Relaxed structures: amorphous Hf64Sc22Al14 oxide

A learned potential made each cell by melting and quenching, and DFT then relaxed it at 0 K.

A cell of the glass, with its volume free (Al5Hf22O62Sc7), relaxed in r2SCAN+rVV10:
96
Lattice="10.4072 0 0 0 10.4072 0 0 0 10.4072" pbc="T T T"
Al 5.912 1.837 0.034
Hf 10.246 4.92 0.019
Hf 2.868 3.381 0.106
Al 1.628 7.744 0.139
Hf 3.981 9.963 0.245
Hf 9.002 2.036 0.344
O 7.066 3.199 0.316
Sc 9.552 9.415 0.321
O 2.123 0.491 0.417
O 3.685 5.218 0.4
O 3.353 8.058 0.511
O 0.335 3.119 0.731
Hf 7.06 7.188 0.661
O 0.859 6.315 0.953
O 8.586 5.516 1.129
O 5.078 1.093 1.412
O 0.83 8.707 1.586
O 9.899 0.58 1.691
O 8.641 8.104 1.712
O 6.083 5.835 1.897
O 3.37 3.137 2.001
O 6.235 8.418 2.117
Hf 7.335 4.247 2.161
Hf 1.517 0.043 2.317
O 8.469 2.536 2.277
O 3.433 9.813 2.344
Sc 4.245 5.026 2.491
Sc 10.263 7.12 2.678
O 3.628 6.95 2.873
O 5.707 3.521 3.213
Hf 4.469 1.831 3.34
Al 7.651 8.351 3.28
Hf 4.656 8.642 3.408
Hf 9.104 1.282 3.688
O 2.55 1.347 3.82
O 0.575 5.539 3.865
O 8.171 9.9 3.912
O 0.391 0.061 4.089
O 8.107 4.519 4.051
O 5.273 0.14 4.198
O 8.891 7.467 4.22
O 0.966 8.095 4.151
O 3.34 4.846 4.355
Hf 2.334 6.626 4.412
O 0.025 2.572 4.641
O 6.395 8.303 4.62
O 7.412 1.813 4.709
Hf 9.877 4.409 5.086
O 3.715 8.163 5.128
Hf 6.617 3.643 5.336
O 5.793 5.564 5.367
Hf 9.93 8.88 5.396
Hf 1.464 1.104 5.508
O 4.922 2.518 5.486
Hf 6.855 10.382 5.536
O 9.175 0.38 5.99
Sc 3.998 5.05 6.252
O 2.4 6.336 6.365
Hf 6.151 7.302 6.361
O 3.235 0.809 6.603
O 8.338 3.655 6.556
O 1.246 9.726 6.586
O 0.532 4.448 6.767
O 10.128 7.517 6.872
O 7.793 8.745 6.95
Sc 3.386 9.157 6.853
O 5.449 9.329 6.973
O 0.639 1.862 7.245
O 3.102 3.564 7.154
O 7.575 6.24 7.288
O 7.005 1.025 7.379
Sc 8.956 1.83 7.406
O 5.905 3.769 7.452
Hf 4.454 2.147 7.635
O 4.652 6.716 7.578
Al 1.489 3.324 7.836
Sc 1.005 6.201 7.752
Al 8.744 7.427 7.979
Hf 7.428 4.598 8.498
Hf 1.357 0.252 8.695
Hf 6.742 9.781 8.679
O 3.082 9.58 8.79
O 2.376 2.06 8.929
O 9.468 6 8.887
O 2.313 6.911 9.043
O 8.974 3.327 9.089
O 5.144 0.641 9.187
O 1.454 4.476 9.191
O 9.817 0.717 9.292
O 8.168 8.345 9.468
O 0.592 8.83 9.504
O 6.347 5.882 9.646
Hf 4.245 6.743 9.594
O 4.639 2.945 9.663
O 5.603 8.452 9.895
O 7.438 0.631 10.249

A cell of the glass, with its volume free (Al5Hf23O67Sc9), relaxed in r2SCAN+rVV10:
104
Lattice="10.7598 0 0 0 10.7598 0 0 0 10.7598" pbc="T T T"
Hf 2.613 7.547 0.085
O 1.288 4.264 0.286
O 6.923 1.415 0.409
O 6.941 9.33 0.397
O 5.662 3.68 0.538
Al 0.155 5.61 0.656
O 2.969 1.696 0.878
Hf 7.794 5.095 0.946
O 3.96 6.25 0.889
O 0.966 0.033 1.099
Sc 5.766 7.62 1.166
O 4.817 10.622 1.198
O 8.739 0.179 1.437
O 9.723 4.702 1.7
O 1.379 6.644 1.684
O 7.812 7.081 1.705
O 2.711 8.846 1.657
Sc 2.099 3.171 1.911
Hf 6.607 0.177 2.109
Hf 2.95 0.092 2.22
Al 5.508 3.359 2.265
O 3.909 3.997 2.475
O 10.216 8.532 2.513
O 6.79 4.53 2.641
Hf 10.362 0.147 2.657
O 0.026 2.11 2.814
O 5.163 7.009 2.93
Sc 3.526 5.893 2.961
O 5.847 1.822 3.093
Hf 1.345 8.165 3.12
O 6.859 9.239 3.169
Hf 10.189 3.92 3.497
O 1.489 4.275 3.471
Hf 8.502 8.03 3.455
O 2.852 1.769 3.606
O 1.36 10.156 3.553
O 4.439 10.267 3.634
O 9.182 5.859 3.955
O 9.226 10.193 4.175
O 8.468 3.246 4.297
O 3.117 7.772 4.258
Sc 5.184 8.441 4.32
Sc 7.315 5.156 4.486
O 0.868 6.839 4.644
Hf 4.4 1.166 4.824
O 6.964 7.13 4.755
O 3.581 5.308 4.974
Hf 2.148 3.525 5.359
O 0.058 4.24 5.48
O 9.259 7.941 5.488
O 6.304 3.875 5.681
O 6.27 0.992 5.846
Hf 10.132 6.091 5.824
Hf 7.728 2.383 5.871
Hf 2.426 6.753 5.939
O 3.231 0.151 6.027
O 3.957 2.799 5.951
O 9.414 1.219 6.138
Hf 9.901 9.945 6.073
O 5.738 8.737 6.297
O 8.276 5.496 6.55
O 0.792 8.815 6.688
O 1.296 2.423 6.777
Hf 7.464 7.551 6.75
Hf 4.825 4.404 6.916
O 8.228 9.54 6.972
O 2.69 4.809 7.056
O 3.185 8.181 7.075
O 5.583 6.296 7.21
O 0.793 6.3 7.33
Sc 6.429 10.352 7.278
Hf 2.372 10.098 7.52
O 8.471 3.037 7.602
Hf 10.377 2.065 7.729
O 0.276 0.082 7.765
O 8.98 7.047 8.238
Hf 4.744 7.843 8.284
O 4.528 9.989 8.293
Sc 0.16 7.864 8.528
O 5.751 3.884 8.609
O 10.59 4.069 8.59
Hf 8.746 4.84 8.616
O 6.708 8.34 8.644
Hf 1.702 4.891 8.926
O 7.233 0.288 9.028
O 3.42 6.358 9.124
O 2.205 0.799 9.156
O 1.741 8.963 9.409
O 3.217 3.656 9.452
O 4.937 1.543 9.596
O 9.824 1.288 9.722
Al 3.28 1.962 9.913
O 9.802 9.143 9.873
Al 6.321 2.695 9.952
O 0.946 6.544 9.96
Hf 0.512 10.61 9.966
O 7.895 3.753 10.095
Sc 8.178 7.908 10.107
Hf 5.492 10.362 10.069
Sc 4.719 5.06 10.181
O 4.499 8.447 10.321
Al 8.343 0.587 10.444
O 9.268 5.98 10.435
O 6.472 6.248 10.486

A cell of the glass, with its volume free (Al5Hf23O64Sc7), relaxed in r2SCAN+rVV10:
99
Lattice="10.7528 0 0 0 10.7528 0 0 0 10.7528" pbc="T T T"
O 8.455 2.47 0.081
Al 1.714 5.475 0.322
O 8.387 7.861 0.365
O 0.425 4.226 0.583
O 6.107 3.918 0.746
O 8.509 5.189 0.665
Hf 1.996 0.584 1.066
O 3.922 8.825 1.213
Sc 5.31 10.465 1.193
O 7.552 10.522 1.159
O 3.162 2.366 1.294
O 3.24 5.625 1.341
O 0.704 6.64 1.339
O 5.99 6.489 1.392
O 0.781 9.828 1.539
O 0.293 1.704 1.599
Hf 7.129 2.146 1.63
Al 7.106 5.177 1.815
Hf 9.596 0.016 1.854
Sc 10.061 5.302 1.961
Sc 7.426 8.072 2.213
Sc 0.355 8.163 2.514
O 3.194 0.127 2.645
O 9.237 8.938 2.682
O 5.701 1.194 2.759
O 8.707 1.643 2.766
O 7.147 3.761 2.902
O 8.148 6.265 2.949
Al 3.425 5.49 3.079
O 5.847 9.273 3.064
Sc 3.851 2.047 3.17
Hf 3.748 8.96 3.292
Hf 0.018 2.301 3.496
O 9.787 4.007 3.473
O 4.18 4.005 3.617
O 10.625 0.321 3.87
O 10.674 6.662 3.925
O 3.543 7.057 3.912
O 1.866 2.531 4.05
O 1.657 8.754 4.114
O 2.073 5.106 4.217
Al 9.032 6.404 4.499
Hf 7.941 3.435 4.714
Hf 6.12 10.714 4.81
Al 2.928 3.69 4.981
O 4.166 10.028 4.983
O 7.519 1.463 5.146
Hf 1.639 6.814 5.187
O 8.415 7.74 5.285
O 3.886 2.12 5.409
Hf 0.465 9.974 5.411
O 8.732 5.12 5.641
O 6.356 3.892 5.779
O 9.547 2.76 6.027
O 6.958 9.564 6.023
O 0.223 8.155 6.269
O 9.498 10.398 6.35
O 0.852 5.253 6.433
Sc 3.51 0.298 6.62
O 5.546 0.844 6.642
O 3.43 4.24 6.647
O 1.495 0.054 6.846
Hf 5.108 2.968 6.933
Hf 8.482 8.656 6.947
Hf 8.478 1.25 7.004
O 2.362 7.015 7.148
Hf 9.94 4.512 7.18
O 6.916 2.301 8.034
Hf 2.24 5.089 8.056
O 9.744 6.488 8.077
O 4.27 9.789 8.09
O 3.899 1.641 8.254
Hf 0.71 7.75 8.268
O 9.899 1.587 8.427
O 7.641 10.618 8.359
O 0.686 3.812 8.495
O 9.933 9.102 8.63
Hf 5.687 0.364 8.698
O 7.607 7.978 8.66
Sc 0.396 0.044 8.857
O 8.891 4.212 8.947
O 5.038 3.787 9.042
O 1.771 9.175 9.32
O 6.648 5.555 9.49
O 1.336 6.32 9.518
Hf 7.074 3.519 9.649
O 4.098 6.98 9.557
Hf 8.403 6.383 9.657
Hf 3.731 8.9 9.834
O 1.41 1.542 9.98
O 2.906 4.386 9.984
Hf 8.149 9.556 10.029
Hf 3.734 2.443 10.096
Hf 10.435 2.806 10.071
O 5.894 9.61 10.15
O 5.778 1.606 10.492
O 3.636 0.228 10.576
Hf 4.839 5.547 10.625
O 9.779 10.713 10.57

A cell of the glass, with its volume free (Al4Hf22O62Sc8), relaxed in r2SCAN+rVV10:
96
Lattice="10.5607 0 0 0 10.5607 0 0 0 10.5607" pbc="T T T"
O 1.492 2.528 0.097
O 6.984 6.954 0.1
Hf 2.131 9.032 0.252
Hf 7.595 2.504 0.382
O 0.862 10.501 0.563
Sc 10.364 4.939 0.666
O 6.145 3.973 0.999
O 4.195 8.378 1.027
Sc 2.843 5.434 1.162
O 9.183 1.412 1.308
Hf 2.72 1.478 1.412
O 9.317 6.677 1.374
Hf 7.287 5.649 1.611
O 8.716 4.173 1.819
O 1.635 7.694 1.773
O 4.616 1.33 1.94
O 3.391 3.62 1.89
O 1.13 4.914 2.194
O 2.666 10.111 2.332
O 7.229 2.19 2.5
Hf 5.261 2.962 2.743
O 8.429 8.835 2.729
O 3.777 6.228 2.821
Sc 10.335 7.926 2.797
Hf 8.86 0.235 2.905
O 6.62 7.025 2.853
Hf 3.358 8.296 2.859
O 1.712 1.964 3.182
Al 8.562 3.164 3.27
O 0.02 9.922 3.347
O 6.143 4.729 3.482
Hf 2.042 3.974 3.701
Al 5.263 6.291 3.753
Sc 1.73 0.141 4.113
O 4.919 8.21 4.14
Hf 7.047 8.484 4.227
O 9.15 1.796 4.305
O 7.299 10.479 4.271
O 3.89 3.325 4.409
O 0.213 6.818 4.379
O 8.486 4.496 4.457
O 2.285 8.63 4.652
O 0.354 3.909 4.814
O 6.163 2.449 4.862
O 3.69 0.399 5.075
O 2.513 5.554 5.078
O 8.234 7.333 5.357
O 5.692 6.095 5.504
Al 1.696 7.13 5.473
Hf 6.781 4.282 5.554
Hf 9.841 5.551 5.676
O 0.863 0.71 5.843
Hf 7.38 1.047 5.949
Hf 4.33 2.095 5.944
Sc 10.318 2.399 6.004
Sc 4.044 9.165 6.042
O 6.107 8.822 6.217
Sc 3.93 5.586 6.492
O 8.212 2.815 6.612
O 3.037 7.43 6.772
O 2.642 2.489 6.943
O 8.036 5.361 6.944
O 0.567 6.718 6.871
O 5.219 3.919 6.964
Hf 7.003 7.237 7.051
O 8.452 10.514 7.104
Al 1.904 0.865 7.225
O 5.734 1.07 7.18
O 10.512 4.056 7.293
O 3.28 10.419 7.633
O 3.049 5.022 8.171
O 5.514 6.384 8.207
O 0.761 1.533 8.359
Hf 8.822 3.951 8.42
O 8.051 8.172 8.405
Hf 1.737 6.69 8.557
Sc 1.977 3.346 8.828
Hf 7.667 10.288 8.933
Hf 4.663 0.664 9.099
Hf 5.098 4.394 9.112
O 5.705 9.386 9.092
O 8.589 1.585 9.164
O 4.021 2.687 9.327
O 6.994 3.788 9.256
O 9.34 5.728 9.388
O 3.113 7.898 9.354
O 0.558 7.957 9.726
Hf 5.116 7.615 9.975
O 6.382 1.063 10.149
O 1.5 5.26 10.052
Hf 9.075 7.63 10.067
Hf 10.407 1.332 10.186
O 9.638 3.36 10.204
O 8.911 9.673 10.315
O 3.281 0.162 10.37
O 4.433 5.705 10.492

A cell of the glass, with its volume free (Al6Hf23O67Sc8), relaxed in r2SCAN+rVV10:
104
Lattice="10.5889 0 0 0 10.5889 0 0 0 10.5889" pbc="T T T"
O 2.309 3.49 0.137
O 6.893 3.392 0.212
O 4.61 4.393 0.225
Sc 8.665 2.46 0.31
O 1.854 0.942 0.384
Sc 6.476 5.328 0.441
Al 0.829 2.616 0.644
O 10.18 4.095 0.748
O 8.479 6.093 0.7
O 5.75 7.16 0.753
O 4.317 9.23 0.92
O 7.57 0.921 1.307
Sc 3.571 2.503 1.316
Hf 2.282 9.846 1.41
O 10.171 1.636 1.566
O 3.048 5.995 1.607
O 8.304 9.096 1.646
Hf 6.282 9.821 1.6
O 0.458 9.363 2.053
O 0.41 6.297 2.253
Hf 9.335 0.068 2.404
Hf 9.262 5.259 2.424
O 1.756 3.224 2.52
Hf 4.602 7.2 2.497
O 8.223 3.481 2.613
O 5.208 0.584 2.655
Sc 6.545 2.15 2.677
O 2.545 0.859 2.837
O 4.804 3.288 2.788
Hf 1.852 5.173 3.147
O 6.097 8.491 3.063
O 6.097 5.884 3.191
O 3.293 8.71 3.235
O 8.712 6.824 3.585
Sc 10.545 7.96 3.571
O 7.977 0.931 3.788
Al 1.641 2.199 4.006
O 10.241 4.371 4.037
O 3.604 5.903 4.063
Hf 3.773 0.017 4.229
O 9.526 9.658 4.16
O 0.004 1.582 4.416
Hf 5.182 4.435 4.402
Hf 8.912 2.787 4.49
O 6.772 3.083 4.648
O 1.154 6.409 4.737
Hf 7.012 7.202 4.725
O 1.262 8.872 4.83
O 1.95 3.83 5.041
Hf 2.852 7.651 5.223
O 5.367 0.471 5.312
Al 8.238 10.358 5.277
O 2.483 1.288 5.35
O 4.963 7.614 5.351
O 7.039 9.077 5.422
O 4.472 3.199 5.781
Sc 0.457 10.392 5.767
O 3.451 9.496 5.932
Hf 0.379 4.933 6.013
O 6.198 5.514 6.001
O 8.329 1.521 6.153
O 9.105 4.007 6.259
O 8.438 6.846 6.271
Hf 6.203 1.952 6.381
O 9.283 9.622 6.51
Hf 5.351 9.285 6.644
Hf 2.805 2.765 6.947
O 2.818 6.876 7.076
O 0.099 0.959 7.388
O 0.902 3.522 7.352
O 6.651 0.062 7.517
Hf 7.689 5.332 7.523
Sc 4.6 6 7.571
O 0.193 6.347 7.558
O 6.828 3.385 7.653
Hf 9.558 8.062 7.653
O 0.882 9.038 7.736
O 4.718 1.839 7.832
Hf 9.482 2.473 7.816
O 5.731 7.714 7.92
O 3.78 4.203 8.173
O 2.403 1.198 8.341
O 4.291 9.72 8.57
O 9.009 4.259 8.811
O 8.312 6.85 8.833
Hf 1.754 7.472 8.828
Al 7.633 10.525 8.948
Al 3.961 0.763 9.003
O 6.14 5.351 8.972
Hf 0.839 0.191 9.116
O 8.1 1.592 9.123
Hf 5.441 3.298 9.234
O 9.163 9.639 9.171
O 3.659 6.745 9.514
O 10.509 2.036 9.678
Hf 4.997 8.247 9.745
O 1.465 5.665 9.767
O 10.435 7.593 9.839
Hf 10.063 5.56 9.869
O 1.968 9.147 10.085
O 6.743 9.426 10.104
O 4.648 1.626 10.372
Al 3.007 5.167 10.525
Sc 8.585 8.133 10.537

A cell of the glass, with its volume free (Al5Hf23O64Sc7), relaxed in r2SCAN+rVV10:
99
Lattice="10.5272 0 0 0 10.5272 0 0 0 10.5272" pbc="T T T"
O 3.108 0.05 0.019
O 4.397 2.418 0.05
O 0.469 6.634 0.016
O 6.958 2.475 0.205
O 1.825 2.155 0.34
Hf 2.523 6.169 0.298
O 9.507 4.716 0.586
O 2.202 8.203 0.712
O 9.861 8.812 0.881
Sc 4.131 8.963 0.903
O 4.351 6.862 0.975
O 7.191 7.534 0.985
Hf 9.098 0.21 1.122
O 6.244 4.791 1.066
O 5.267 0.162 1.222
Hf 9.182 6.805 1.183
O 9.503 2.218 1.308
Hf 0.613 3.537 1.388
Hf 3.522 1.35 1.597
Hf 7.95 3.676 1.553
O 2.235 4.943 1.925
Hf 1.078 8.876 2.189
Hf 5.836 6.564 2.25
O 0.087 0.103 2.57
O 7.66 0.209 2.589
O 8.246 5.649 2.59
O 2.84 10.179 2.638
O 10.455 7.227 2.724
O 5.298 8.701 2.682
O 2.185 2.409 2.771
Al 5.897 10.471 2.87
O 5.054 1.792 2.991
O 0.157 3.977 3.261
O 7.689 3.069 3.449
O 6.178 5.156 3.754
O 1.972 8.077 3.785
Hf 2.174 4.243 3.891
O 4.359 6.839 3.893
Sc 1.375 0.988 3.957
Sc 8.48 1.13 4.262
Hf 5.713 3.056 4.418
Al 0.488 7.149 4.424
Hf 3.819 8.755 4.407
O 4.051 4.198 4.507
Hf 8.185 5.136 4.628
O 5.262 10.289 4.559
O 10.256 1.27 5.037
O 1.56 5.788 5.044
O 9.556 6.471 5.228
O 10.426 8.728 5.166
O 7.878 9.886 5.289
O 2.498 10.454 5.305
O 1.903 2.683 5.394
Hf 5.282 6.044 5.464
O 7.177 6.858 5.481
O 7.159 1.765 5.584
O 9.016 3.712 5.826
O 4.872 2.068 6.018
O 6.56 4.37 5.968
O 4.906 8.118 6.126
Hf 8.636 8.243 6.087
Hf 6.155 0.107 6.349
O 2.477 7.954 6.431
Hf 0.043 2.698 6.505
Hf 3.141 1.467 6.588
Sc 1.081 9.483 6.592
O 3.954 5.369 6.925
Hf 1.974 6.022 7.016
O 1.113 0.923 7.332
Hf 7.446 3.19 7.415
O 4.278 10.401 7.395
O 0.812 4.349 7.501
O 7.242 9.123 7.656
O 9.781 9.188 7.651
O 9.195 1.977 7.776
O 0.389 6.853 7.945
Hf 3.984 8.418 7.941
O 6.738 1.225 8.103
Sc 8.667 0.191 8.413
O 2.853 2.271 8.429
O 8.535 4.481 8.43
Al 4.736 5.415 8.514
O 5.664 6.907 8.489
O 5.887 4.017 8.617
O 1.914 9.278 8.584
O 3.022 6.739 8.824
Hf 10.177 5.284 9.044
Hf 1.67 0.676 9.319
Sc 0.181 8.35 9.395
O 8.791 7.112 9.511
Hf 6.98 8.087 9.473
O 5.146 9.131 9.626
O 10.304 0.23 9.846
Al 2.873 3.285 9.84
Sc 5.868 0.767 9.945
O 1.422 4.413 10.017
O 3.956 4.715 9.974
O 7.677 10.143 10.168
Al 5.624 3.697 10.358
